Relaxed point defects in Bi2ZrO5 (Pnma)

Each is one defect in a periodic cell, named by the atoms that it adds and removes. Nearby atoms may have rearranged, and its site needn't be the most stable one. Unless it was free, the lattice is the bulk crystal's, which may come from another functional.

Zr in place of one O atom (Bi32O79Zr17, charge -4), loosely relaxed in r2SCAN:
128
Lattice="0 0 -12.5603 9.943 6.8454 -6.2801 9.943 -6.8454 -6.2801" pbc="T T T"
Bi 16.614 -0.02 -22.014
O 14.831 1.641 -21.589
O 18.94 -0.177 -21.189
O 14.076 -0.287 -19.994
O 16.98 1.698 -19.984
O 14.237 3.635 -20.032
O 14.28 -3.208 -19.935
O 16.86 -1.683 -19.727
Zr 14.828 1.667 -19.413
Bi 11.594 -0.328 -18.916
Bi 11.613 3.436 -18.947
Bi 11.569 -3.864 -18.771
Bi 17.945 0.088 -18.716
Zr 14.968 -1.727 -18.572
O 12.965 1.64 -18.408
O 10.105 -1.955 -18.222
O 9.819 4.703 -18.187
O 15.701 0.232 -18.055
O 13 -1.569 -17.822
O 13.108 4.57 -17.833
O 7.868 -1.745 -16.743
O 10.815 0.129 -16.716
O 7.783 5.092 -16.73
O 8.078 -5.065 -16.611
O 8.119 1.705 -16.65
O 11.005 3.176 -16.505
O 15.308 -1.761 -16.412
O 11.013 -3.612 -16.319
Bi 13.313 0.596 -16.179
Zr 12.898 -4.751 -16.038
Zr 9.926 -1.739 -16.035
Zr 9.808 5.007 -15.991
Bi 13.165 3.443 -15.861
Bi 6.668 -3.443 -15.804
Bi 6.671 -0.034 -15.822
Bi 6.675 3.339 -15.829
Bi 16.778 -0.266 -15.366
Zr 9.932 1.616 -15.338
Zr 9.756 -5.129 -15.166
Bi 13.355 -2.093 -15.241
O 4.898 1.646 -15.234
O 15.035 1.516 -15.076
O 9 -0.208 -14.824
O 9.016 3.526 -14.815
O 8.958 -3.24 -14.725
O 19.04 -0.222 -14.651
O 11.99 1.477 -14.615
O 11.737 -5.478 -14.549
O 11.331 -1.616 -14.421
O 11.289 5.364 -14.449
O 7.123 1.72 -13.683
O 16.614 -1.699 -13.55
O 6.868 -1.735 -13.463
O 4.197 -0.211 -13.492
O 16.969 1.807 -13.546
O 14.085 3.604 -13.499
O 14.037 -3.067 -13.355
O 14.018 -0.193 -13.269
O 9.892 1.644 -13.184
O 9.74 -5.181 -13.012
Zr 5.107 1.688 -13.035
Zr 14.911 1.716 -12.889
Bi 11.755 0.015 -12.708
Bi 8.263 3.47 -12.656
Bi 8.176 -3.374 -12.634
Bi 8.256 0.026 -12.632
Bi 11.722 3.44 -12.556
Bi 11.666 -3.39 -12.432
Bi 18.467 0.169 -12.446
Zr 5.042 -1.757 -12.285
Zr 14.96 -1.644 -12.052
O 9.96 -1.789 -12.026
O 10.006 5.22 -11.983
O 6.113 3.226 -11.759
O 5.822 -3.74 -11.69
O 5.957 0.193 -11.697
O 13.052 1.806 -11.701
Bi 1.411 0.128 -11.595
O 3.718 2.141 -11.584
O 15.783 0.259 -11.512
O 12.813 -1.77 -11.432
O 7.874 -1.663 -10.537
O 10.759 3.213 -10.468
O 10.786 -3.639 -10.359
O 10.727 0.188 -10.38
O 8.166 1.653 -10.408
O 7.958 5.089 -10.412
O 8.101 -5.232 -10.293
O 5.206 -1.76 -10.1
Zr 9.936 -1.696 -9.869
O 14.965 -1.718 -9.913
Zr 10.003 5.106 -9.819
Bi 6.639 -3.641 -9.584
Bi 6.7 3.278 -9.642
Bi 6.701 -0.142 -9.541
Bi 13.116 -0.001 -9.466
Bi 13.193 3.398 -9.475
Bi 13.192 -3.405 -9.323
Bi 3.208 -0.695 -9.159
Zr 9.876 -5.109 -9.086
Zr 9.91 1.674 -9.106
O 4.735 1.914 -8.795
O 8.957 -3.144 -8.605
O 11.765 -1.683 -8.575
O 11.806 4.983 -8.575
O 9.012 -0.223 -8.486
O 11.972 1.728 -8.505
O 9.105 3.622 -8.506
O 11.967 -5.049 -8.299
O 6.934 1.602 -7.39
O 6.673 -1.595 -7.262
O 4.063 -0.18 -7.106
O 9.66 -4.882 -6.973
O 9.774 1.708 -6.877
Zr 4.877 1.764 -6.622
Bi 8.104 -3.237 -6.502
Bi 8.16 3.495 -6.479
Bi 8.142 0.138 -6.396
Bi 1.597 -0.004 -6.211
Zr 4.95 -1.683 -5.882
O 3.172 1.813 -5.382
O 5.807 -3.573 -5.295
O 5.87 0.234 -5.327
O 5.823 3.208 -5.31
O 2.877 -1.78 -5.249
O 0.835 0.209 -3.977
O 4.994 -1.628 -3.692
Bi 3.154 -0.026 -2.859

Zr in place of one O atom (Bi32O79Zr17, charge +3, atomic moments summing to 0.8 μB), loosely relaxed in r2SCAN:
128
Lattice="0 0 -12.5603 9.943 6.8454 -6.2801 9.943 -6.8454 -6.2801" pbc="T T T"
Bi 16.674 0.174 -22.089
O 19.589 0.096 -21.597
O 14.964 1.532 -21.464
O 17.109 1.712 -19.885
O 14.122 3.527 -19.905
O 13.968 -3.306 -19.813
O 14.101 -0.268 -19.763
O 16.76 -1.717 -19.631
Zr 14.953 1.669 -19.28
Bi 11.772 -3.307 -19.047
Bi 11.748 3.253 -18.787
Bi 11.657 -0.02 -18.733
Bi 18.027 0.191 -18.509
Zr 14.951 -1.737 -18.447
O 9.958 -1.621 -18.332
O 13.097 1.691 -18.026
O 15.851 0.191 -17.86
O 12.835 -1.71 -17.817
O 12.849 -4.771 -17.674
O 10.247 5.979 -17.707
Zr 10.922 -5.736 -17.091
O 7.83 -1.665 -16.775
O 10.703 3.217 -16.762
O 7.958 5.039 -16.756
O 10.776 0.249 -16.684
O 8.073 1.81 -16.603
O 10.527 -3.601 -16.527
O 7.997 -4.894 -16.426
O 14.983 -1.72 -16.254
Zr 9.897 -1.625 -16.065
Bi 6.667 0.189 -15.859
Zr 9.962 5.021 -15.917
Bi 6.707 3.563 -15.785
Bi 13.094 -3.447 -15.692
Bi 6.615 -3.216 -15.747
Bi 16.493 -0.246 -15.605
Bi 13.214 3.403 -15.619
Bi 13.078 -0.034 -15.549
Zr 9.913 1.723 -15.336
O 4.89 1.675 -15.193
O 14.897 1.712 -15.144
O 11.811 -5.182 -14.951
Zr 9.622 -4.743 -14.891
O 11.873 5.117 -14.898
O 11.657 -1.574 -14.798
O 9.013 -0.088 -14.773
O 11.957 1.7 -14.661
O 9.078 3.617 -14.661
O 8.903 -2.864 -14.558
O 19.227 -0.236 -14.649
O 6.939 1.646 -13.566
O 16.699 -1.724 -13.514
O 4.156 -0.255 -13.539
O 14.09 -0.201 -13.524
O 17.03 1.674 -13.539
O 14.09 3.627 -13.546
O 14.02 -3.204 -13.418
O 6.785 -1.637 -13.323
O 9.876 1.729 -13.073
Zr 4.972 1.645 -12.95
O 9.889 -4.997 -12.883
Bi 1.937 -0.431 -12.946
Zr 14.904 1.725 -12.899
Bi 18.152 -0.114 -12.681
Bi 8.251 0.138 -12.658
Bi 8.202 3.568 -12.593
Bi 11.671 -3.373 -12.452
Bi 8.138 -3.187 -12.454
Bi 11.631 3.381 -12.513
Bi 11.667 0.009 -12.399
Zr 5.018 -1.784 -12.182
Zr 14.921 -1.717 -12.179
O 9.983 4.992 -12.097
O 10.014 -1.732 -11.959
O 13.092 1.69 -11.705
O 5.86 -3.71 -11.627
O 3 -1.905 -11.561
O 15.796 0.219 -11.575
O 5.738 3.163 -11.607
O 12.863 -1.663 -11.46
O 5.64 0.164 -11.47
O 10.775 3.093 -10.455
O 7.902 5.204 -10.466
O 8.113 -5.299 -10.359
O 10.825 -3.667 -10.411
O 7.907 -1.793 -10.396
O 10.81 0.14 -10.312
O 8.057 1.571 -10.254
O 5.081 -1.942 -9.919
O 14.969 -1.676 -9.914
Zr 9.983 5.033 -9.865
Zr 9.998 -1.772 -9.755
Bi 6.638 -3.636 -9.461
Bi 6.764 -0.179 -9.459
Bi 3.488 -0.091 -9.481
Bi 6.637 3.215 -9.53
Bi 13.198 3.195 -9.459
Bi 13.238 -3.652 -9.416
Bi 13.254 -0.218 -9.287
Zr 9.963 -5.221 -9.188
Zr 9.931 1.658 -9.035
O 4.818 1.868 -8.925
O 11.927 4.957 -8.935
O 11.827 -1.826 -8.517
O 9.134 3.589 -8.508
O 9.211 -3.397 -8.389
O 9.08 -0.291 -8.443
O 11.905 -5.096 -8.331
O 11.993 1.75 -8.341
O 6.988 1.805 -7.378
O 4.086 -0.137 -7.302
O 6.811 -1.72 -7.187
O 9.832 1.659 -6.826
Zr 4.914 1.759 -6.678
Bi 8.241 -0.137 -6.366
Bi 1.704 -0.007 -6.394
Bi 8.193 3.282 -6.395
O 9.901 -5.19 -6.266
Bi 8.272 -3.52 -6.291
Zr 5.004 -1.692 -5.986
O 3.058 1.646 -5.487
O 2.902 -1.604 -5.352
O 5.779 0.261 -5.37
O 5.784 -3.585 -5.289
O 5.863 3.253 -5.301
O 0.808 0.139 -4.231
O 4.956 -1.61 -3.754
Bi 3.264 -0.21 -3.369

Zr in place of one O atom (Bi32O79Zr17, charge +5, atomic moments summing to 0.7 μB), loosely relaxed in r2SCAN:
128
Lattice="0 0 -12.5603 9.943 6.8454 -6.2801 9.943 -6.8454 -6.2801" pbc="T T T"
Bi 16.616 -0.022 -22.036
O 14.904 1.658 -21.493
O 19.073 -0.21 -20.806
O 17.017 1.697 -19.852
O 14.008 -3.194 -19.847
O 14.095 -0.164 -19.78
O 14.142 3.596 -19.85
O 16.761 -1.695 -19.606
Bi 11.681 -2.913 -19.264
Zr 14.931 1.714 -19.212
Bi 18.021 0.007 -18.731
Bi 11.695 0.228 -18.685
Bi 11.595 3.38 -18.612
Zr 14.923 -1.707 -18.45
O 10.021 -1.603 -18.407
O 12.821 -1.676 -17.88
O 13.148 1.754 -17.855
O 15.781 0.178 -17.812
Zr 11.101 -5.302 -17.494
O 7.881 -1.711 -16.768
O 10.332 -3.638 -16.691
O 7.99 5.099 -16.749
O 10.762 0.252 -16.644
O 8.09 1.667 -16.568
O 10.682 3.313 -16.627
O 8.056 -5.216 -16.426
O 14.882 -1.782 -16.211
Zr 9.924 -1.661 -16.063
Bi 6.787 3.387 -15.86
Bi 6.647 -3.391 -15.786
Bi 6.678 -0.005 -15.825
Bi 16.609 -0.051 -15.679
Zr 9.911 5.127 -15.749
Bi 13.286 -3.316 -15.606
Bi 13.164 0.019 -15.581
Bi 13.217 3.376 -15.547
O 11.586 -5.36 -15.258
O 4.883 1.749 -15.262
Zr 9.9 1.686 -15.28
O 14.859 1.723 -15.146
Zr 9.577 -5.005 -14.939
O 11.769 -1.717 -14.909
O 19.154 -0.268 -14.701
O 9.057 -0.194 -14.738
O 9.008 3.56 -14.661
O 11.776 5.161 -14.715
O 8.999 -3.074 -14.576
O 11.979 1.712 -14.649
O 14.088 -3.245 -13.561
O 4.144 -0.249 -13.577
O 17.024 1.605 -13.551
O 6.969 1.671 -13.602
O 16.773 -1.723 -13.456
O 14.102 -0.24 -13.536
O 14.071 3.557 -13.482
O 6.796 -1.697 -13.38
Bi 2.016 -0.431 -13.23
O 9.863 1.686 -13.061
Zr 4.91 1.69 -12.972
O 9.85 -5.043 -12.897
Zr 14.921 1.657 -12.888
Bi 8.186 0.045 -12.663
Bi 18.171 -0.082 -12.627
Bi 8.157 3.413 -12.621
Bi 8.131 -3.313 -12.509
Bi 11.591 -3.525 -12.387
Bi 11.662 -0.129 -12.436
Bi 11.672 3.233 -12.408
Zr 5.023 -1.734 -12.158
Zr 14.945 -1.748 -12.212
O 9.99 5.042 -12.087
O 10.033 -1.784 -11.994
O 3.054 1.651 -11.764
O 13.1 1.594 -11.65
O 5.844 -3.649 -11.556
O 2.963 -1.793 -11.625
O 15.81 0.135 -11.568
O 5.77 0.194 -11.575
O 5.751 3.188 -11.625
O 12.871 -1.775 -11.518
O 0.498 -0.287 -10.826
O 10.794 -3.667 -10.355
O 7.891 -1.768 -10.421
O 10.822 0.145 -10.361
O 10.785 3.18 -10.373
O 7.863 5.13 -10.441
O 8.085 1.655 -10.314
O 8.057 -5.222 -10.18
O 14.967 -1.802 -9.965
O 5.032 -1.764 -9.907
Zr 9.943 5.095 -9.863
Zr 9.941 -1.745 -9.798
Bi 6.671 -3.495 -9.452
Bi 13.389 -3.327 -9.453
Bi 6.765 -0.035 -9.51
Bi 6.728 3.338 -9.543
Bi 3.419 -0.116 -9.352
Bi 13.215 0.13 -9.329
Bi 13.259 3.501 -9.32
Zr 9.945 -5.195 -9.052
Zr 9.946 1.679 -9.048
O 4.805 1.684 -8.908
O 11.835 5.115 -8.674
O 11.992 -5.342 -8.47
O 11.78 -1.698 -8.483
O 9.057 -0.234 -8.49
O 9.047 3.568 -8.534
O 9.215 -3.278 -8.381
O 12.009 1.714 -8.366
O 7.019 1.723 -7.371
O 4.154 -0.241 -7.294
O 6.843 -1.779 -7.133
O 9.845 1.66 -6.831
O 9.953 -5.198 -6.651
Zr 4.978 1.686 -6.691
Bi 1.551 -0.259 -6.396
Bi 8.255 -0.049 -6.393
Bi 8.212 3.382 -6.448
Bi 8.209 -3.431 -6.329
Zr 4.998 -1.768 -5.939
O 3.186 1.687 -5.376
O 5.871 3.202 -5.365
O 5.877 -3.681 -5.331
O 2.884 -1.692 -5.322
O 5.741 0.188 -5.31
O 0.834 0.141 -4.203
O 5.022 -1.788 -3.736
Bi 3.279 0.26 -3.604

Zr in place of one O atom (Bi32O79Zr17, charge -1, atomic moments summing to 0.7 μB), loosely relaxed in r2SCAN:
128
Lattice="0 0 -12.5603 9.943 6.8454 -6.2801 9.943 -6.8454 -6.2801" pbc="T T T"
Bi 16.597 0.006 -22.026
O 14.814 1.712 -21.501
O 18.86 -0.173 -21.003
O 14.125 -0.244 -19.906
O 16.945 1.718 -19.927
O 14.128 3.675 -19.915
O 14.039 -3.287 -19.801
O 16.778 -1.724 -19.703
Zr 14.842 1.718 -19.304
Bi 18.048 0.026 -18.868
Bi 11.573 -0.068 -18.826
Bi 11.564 3.501 -18.85
Bi 11.8 -3.503 -18.711
Zr 14.968 -1.69 -18.531
O 12.974 1.721 -18.273
O 9.982 -1.652 -18.202
O 9.979 5.079 -18.212
O 15.744 0.25 -17.919
O 12.92 -1.589 -17.821
O 7.847 -1.746 -16.73
O 7.852 5.174 -16.727
O 10.804 -3.711 -16.569
O 10.95 0.17 -16.589
O 8.165 1.705 -16.615
O 10.952 3.257 -16.604
O 8.018 -5.141 -16.526
O 15.186 -1.711 -16.384
Zr 9.885 -1.757 -16.014
Zr 9.889 5.184 -16.017
Bi 6.71 0.004 -15.857
Bi 13.254 0.235 -15.885
Bi 13.238 3.151 -15.944
Bi 6.709 3.408 -15.863
Bi 6.654 -3.441 -15.751
Bi 16.718 0.004 -15.719
Bi 13.238 -2.514 -15.361
O 4.971 1.721 -15.255
Zr 9.932 1.71 -15.342
Zr 9.749 -5.133 -15.198
O 15.011 1.701 -15.078
O 9.046 -0.188 -14.805
O 9.051 3.613 -14.811
O 8.906 -3.245 -14.737
O 19.011 -0.211 -14.725
O 12.042 1.727 -14.615
O 11.777 -5.143 -14.484
O 11.295 -1.893 -14.436
O 11.299 5.29 -14.435
O 7.117 1.714 -13.681
O 14.196 -3.161 -13.504
O 4.098 -0.123 -13.526
O 17.056 1.707 -13.545
O 6.831 -1.672 -13.43
O 16.786 -1.642 -13.421
O 14.08 -0.181 -13.432
O 14.075 3.588 -13.407
O 9.866 1.713 -13.192
Zr 5.15 1.719 -13.125
O 9.737 -5.116 -12.996
Zr 14.955 1.706 -12.899
Bi 8.316 0.002 -12.683
Bi 8.33 3.461 -12.69
Bi 8.11 -3.417 -12.601
Bi 11.788 -0.034 -12.564
Bi 18.246 -0.018 -12.604
Bi 11.813 3.414 -12.581
Bi 11.557 -3.435 -12.48
Bi 1.864 0.082 -12.447
Zr 5.026 -1.716 -12.263
Zr 14.976 -1.676 -12.137
O 9.99 -1.803 -11.998
O 9.974 5.217 -12.005
O 5.864 0.266 -11.704
O 13.073 1.694 -11.703
O 5.86 3.177 -11.702
O 5.797 -3.659 -11.645
O 2.979 -1.841 -11.552
O 12.856 -1.739 -11.548
O 15.799 0.21 -11.549
O 7.911 -1.666 -10.453
O 7.909 5.082 -10.457
O 10.76 0.195 -10.443
O 8.131 1.714 -10.398
O 10.763 3.227 -10.434
O 10.815 -3.64 -10.299
O 0.857 0.286 -10.286
O 8.112 -5.133 -10.249
O 5.255 -1.691 -10.12
O 14.958 -1.776 -9.956
Zr 2.788 1.694 -9.928
Zr 9.977 -1.693 -9.814
Zr 9.978 5.111 -9.82
Bi 6.664 0.049 -9.639
Bi 6.67 3.393 -9.641
Bi 6.773 -3.406 -9.45
Bi 13.149 -3.398 -9.367
Bi 13.177 0.017 -9.391
Bi 13.176 3.428 -9.394
Bi 3.307 -0.955 -9.082
O 4.669 1.694 -9.084
Zr 9.93 1.712 -9.106
Zr 9.952 -5.136 -8.975
O 11.822 -1.661 -8.618
O 11.826 5.094 -8.626
O 9.111 -0.194 -8.48
O 11.979 1.712 -8.471
O 9.103 3.615 -8.481
O 9.062 -3.219 -8.446
O 12.029 -5.136 -8.327
O 6.963 1.706 -7.419
O 4.258 -0.284 -7.228
O 6.844 -1.783 -7.145
O 9.942 -5.137 -6.783
O 9.864 1.714 -6.821
Zr 4.892 1.701 -6.687
Bi 8.162 -0.002 -6.447
Bi 8.156 3.41 -6.447
Bi 8.294 -3.42 -6.327
Bi 1.611 -0.029 -6.219
Zr 5.034 -1.755 -5.854
O 5.89 0.212 -5.357
O 3.246 1.692 -5.415
O 5.89 3.206 -5.361
O 5.874 -3.641 -5.277
O 2.908 -1.686 -5.271
O 0.871 0.213 -4.027
O 5.011 -1.661 -3.681
Bi 3.2 0.003 -3.111

Zr in place of one O atom (Bi32O79Zr17, charge -3, atomic moments summing to 0.9 μB), loosely relaxed in r2SCAN:
128
Lattice="0 0 -12.5603 9.943 6.8454 -6.2801 9.943 -6.8454 -6.2801" pbc="T T T"
Bi 16.608 -0.065 -22.01
O 14.85 1.673 -21.558
O 19.032 -0.251 -21.158
O 14.3 -3.196 -19.969
O 14.144 -0.286 -20.006
O 17.008 1.692 -19.963
O 14.157 3.623 -19.937
O 16.872 -1.68 -19.752
Zr 14.854 1.647 -19.384
Bi 11.565 -0.367 -18.919
Bi 11.573 -3.899 -18.842
Bi 18.008 0.031 -18.76
Bi 11.634 3.388 -18.847
Zr 14.976 -1.724 -18.588
O 12.988 1.566 -18.373
O 10.102 -1.991 -18.196
O 9.826 4.724 -18.225
O 15.743 0.217 -18.027
O 13.013 -1.539 -17.838
O 13.058 4.607 -17.692
O 7.754 5.079 -16.758
O 7.87 -1.761 -16.749
O 10.844 0.1 -16.698
O 8.083 1.656 -16.655
O 8.105 -5.099 -16.588
O 10.917 3.057 -16.614
O 15.291 -1.775 -16.409
O 11.024 -3.617 -16.221
Bi 13.237 0.621 -16.187
Zr 12.852 -4.724 -16.085
Zr 9.792 4.947 -16.066
Zr 9.918 -1.767 -16.006
Bi 6.692 -3.482 -15.81
Bi 6.654 -0.071 -15.795
Bi 6.659 3.305 -15.842
Bi 13.022 3.45 -15.653
Bi 16.753 -0.205 -15.472
Zr 9.886 1.589 -15.344
Zr 9.77 -5.166 -15.165
Bi 13.36 -2.072 -15.248
O 4.897 1.629 -15.229
O 14.959 1.719 -15.11
O 8.974 3.492 -14.857
O 8.984 -0.237 -14.825
O 8.952 -3.256 -14.707
O 18.994 -0.2 -14.704
O 11.417 4.976 -14.702
O 11.948 1.533 -14.587
O 11.348 -1.57 -14.402
O 7.117 1.708 -13.694
O 16.681 -1.615 -13.526
O 4.18 -0.212 -13.467
O 16.966 1.751 -13.549
O 14.098 -3.05 -13.397
O 6.834 -1.764 -13.429
O 14.04 3.635 -13.443
O 14.063 -0.176 -13.342
O 9.861 1.634 -13.177
O 9.8 -5.171 -13.016
Zr 5.108 1.688 -13.032
Zr 14.9 1.736 -12.885
Bi 11.744 0.059 -12.675
Bi 8.264 3.434 -12.689
Bi 8.148 -3.409 -12.624
Bi 8.235 -0.006 -12.628
Bi 11.623 -3.311 -12.468
Bi 18.365 0.18 -12.523
Bi 11.694 3.475 -12.475
Zr 5.001 -1.756 -12.241
Zr 14.983 -1.627 -12.076
O 9.989 -1.752 -12.035
O 10.025 5.195 -11.987
O 6.128 3.231 -11.773
O 5.819 -3.736 -11.666
O 5.947 0.206 -11.688
O 13.082 1.79 -11.668
Bi 1.413 0.146 -11.606
O 3.718 2.21 -11.605
O 12.835 -1.743 -11.469
O 15.794 0.274 -11.507
O 7.913 -1.618 -10.545
O 10.783 -3.616 -10.394
O 10.745 0.209 -10.374
O 8.172 1.659 -10.406
O 10.765 3.219 -10.421
O 7.935 5.125 -10.431
O 8.085 -5.223 -10.296
O 5.247 -1.735 -10.081
Zr 9.95 -1.675 -9.866
O 14.967 -1.696 -9.927
Zr 9.999 5.119 -9.818
Bi 6.706 3.302 -9.657
Bi 6.606 -3.595 -9.58
Bi 6.764 -0.097 -9.536
Bi 13.135 0.029 -9.468
Bi 13.189 3.417 -9.405
Bi 13.205 -3.377 -9.342
Bi 3.345 -0.63 -9.177
Zr 9.855 -5.079 -9.114
Zr 9.921 1.685 -9.079
O 4.681 1.869 -8.816
O 8.999 -3.121 -8.596
O 11.799 -1.678 -8.587
O 11.774 5.018 -8.576
O 9.031 -0.209 -8.471
O 11.978 1.714 -8.471
O 9.063 3.633 -8.531
O 11.965 -5.022 -8.318
O 1.824 1.207 -8.339
O 6.914 1.601 -7.387
O 6.691 -1.595 -7.234
O 4.099 -0.173 -7.103
O 9.656 -4.909 -7.005
O 9.761 1.742 -6.873
Zr 4.881 1.779 -6.642
Bi 8.122 -3.226 -6.503
Bi 8.169 3.518 -6.497
Bi 8.118 0.155 -6.357
Bi 1.674 0.084 -6.141
Zr 4.955 -1.683 -5.848
O 3.118 1.774 -5.439
O 5.834 -3.576 -5.308
O 5.868 0.228 -5.305
O 5.79 3.209 -5.313
O 2.882 -1.741 -5.209
O 0.84 0.239 -4.016
O 4.989 -1.656 -3.663
Bi 3.148 -0.027 -2.831

Zr in place of one Bi atom (Bi31O80Zr17, charge +1), loosely relaxed in r2SCAN:
128
Lattice="0 0 -12.5603 9.943 6.8454 -6.2801 9.943 -6.8454 -6.2801" pbc="T T T"
Bi 16.672 0.036 -22.119
O 14.808 1.793 -21.443
O 19.056 -0.164 -21.049
O 16.959 1.719 -19.89
O 14.035 -3.23 -19.8
O 14.073 -0.19 -19.801
O 14.018 3.661 -19.758
O 16.751 -1.693 -19.713
Zr 14.887 1.717 -19.21
Bi 18.135 0.07 -18.943
Bi 11.604 -3.337 -18.734
Bi 11.688 0.099 -18.729
Bi 11.64 3.529 -18.739
Zr 14.927 -1.708 -18.457
O 10.164 5.382 -18.382
O 10.022 -1.629 -18.304
O 13.068 1.767 -17.973
O 15.769 0.201 -17.881
O 12.849 -1.738 -17.82
O 7.895 -1.71 -16.757
O 7.927 5.171 -16.771
O 10.78 -3.572 -16.667
O 10.798 0.264 -16.653
O 10.743 3.31 -16.7
O 8.102 -5.133 -16.566
O 8.099 1.72 -16.572
O 14.974 -1.73 -16.236
Zr 9.963 -1.658 -16.087
Zr 10.02 5.24 -16.121
Bi 6.7 -3.387 -15.782
Bi 16.663 -0.079 -15.788
Bi 6.705 0.05 -15.828
Bi 6.729 3.465 -15.813
Bi 13.188 -3.343 -15.57
Bi 13.192 0.062 -15.6
Bi 13.212 3.472 -15.557
Zr 9.941 -5.099 -15.335
Zr 9.923 1.758 -15.32
O 4.907 1.673 -15.151
O 14.822 1.758 -15.156
O 11.801 -1.662 -14.844
O 18.935 -0.249 -14.804
O 9.097 3.676 -14.756
O 11.788 5.214 -14.848
O 12.002 -5.109 -14.651
O 9.101 -3.179 -14.749
O 9.083 -0.167 -14.746
O 11.989 1.753 -14.671
O 7.01 1.708 -13.599
O 16.989 1.713 -13.601
O 14.051 -3.227 -13.502
O 3.921 -0.174 -13.462
O 14.075 -0.208 -13.541
O 14.051 3.626 -13.485
O 16.75 -1.77 -13.442
O 6.771 -1.674 -13.417
O 9.858 -5.099 -13.099
O 9.852 1.74 -13.098
Zr 4.923 1.708 -12.965
Zr 14.904 1.691 -12.94
Bi 8.227 -3.353 -12.69
Bi 18.243 -0.072 -12.679
Bi 8.201 0.08 -12.67
Bi 8.24 3.506 -12.704
Zr 1.815 0.082 -12.501
Bi 11.669 -3.519 -12.425
Bi 11.663 -0.09 -12.449
Bi 11.68 3.335 -12.413
Zr 4.969 -1.705 -12.163
Zr 14.94 -1.729 -12.179
O 10.034 -1.761 -12.001
O 10.014 5.094 -12.022
O 2.991 1.643 -11.788
O 13.083 1.682 -11.681
O 5.816 -3.635 -11.615
O 2.847 -1.596 -11.576
O 5.779 0.208 -11.601
O 15.729 0.193 -11.594
O 5.759 3.196 -11.615
O 12.867 -1.722 -11.517
O 7.874 5.111 -10.482
O 7.905 -1.765 -10.429
O 10.81 0.162 -10.368
O 0.944 0.288 -10.427
O 8.105 -5.182 -10.301
O 10.822 -3.688 -10.348
O 8.087 1.63 -10.283
O 10.81 3.205 -10.341
O 14.991 -1.771 -9.957
O 5.028 -1.749 -9.98
Zr 9.978 -1.767 -9.787
Zr 9.942 5.106 -9.804
Bi 6.708 -3.525 -9.562
Bi 6.674 3.334 -9.567
Bi 6.698 -0.072 -9.529
Bi 3.226 0.062 -9.351
Bi 13.213 -3.413 -9.302
Bi 13.187 0.002 -9.325
Bi 13.201 3.431 -9.258
Zr 9.95 -5.211 -9.027
Zr 9.92 1.671 -9.033
O 4.913 1.731 -8.889
O 11.816 -1.726 -8.564
O 9.091 -0.266 -8.461
O 9.089 3.582 -8.475
O 9.183 -3.329 -8.389
O 11.999 1.679 -8.377
O 11.71 5.286 -8.412
O 12.022 -5.235 -8.338
O 4.136 -0.225 -7.259
O 7.034 1.715 -7.327
O 6.845 -1.787 -7.119
O 10.106 -5.516 -6.793
O 9.866 1.643 -6.829
Zr 4.94 1.688 -6.677
Bi 8.114 -3.436 -6.351
Bi 8.272 -0.045 -6.39
Bi 8.151 3.364 -6.415
Bi 1.717 -0.086 -6.211
Zr 4.978 -1.716 -5.878
O 3.13 1.656 -5.427
O 5.889 -3.635 -5.335
O 5.798 0.191 -5.325
O 5.874 3.203 -5.342
O 2.91 -1.719 -5.233
O 0.857 0.172 -4.111
O 5.045 -1.771 -3.669
Bi 3.219 -0.005 -3.075
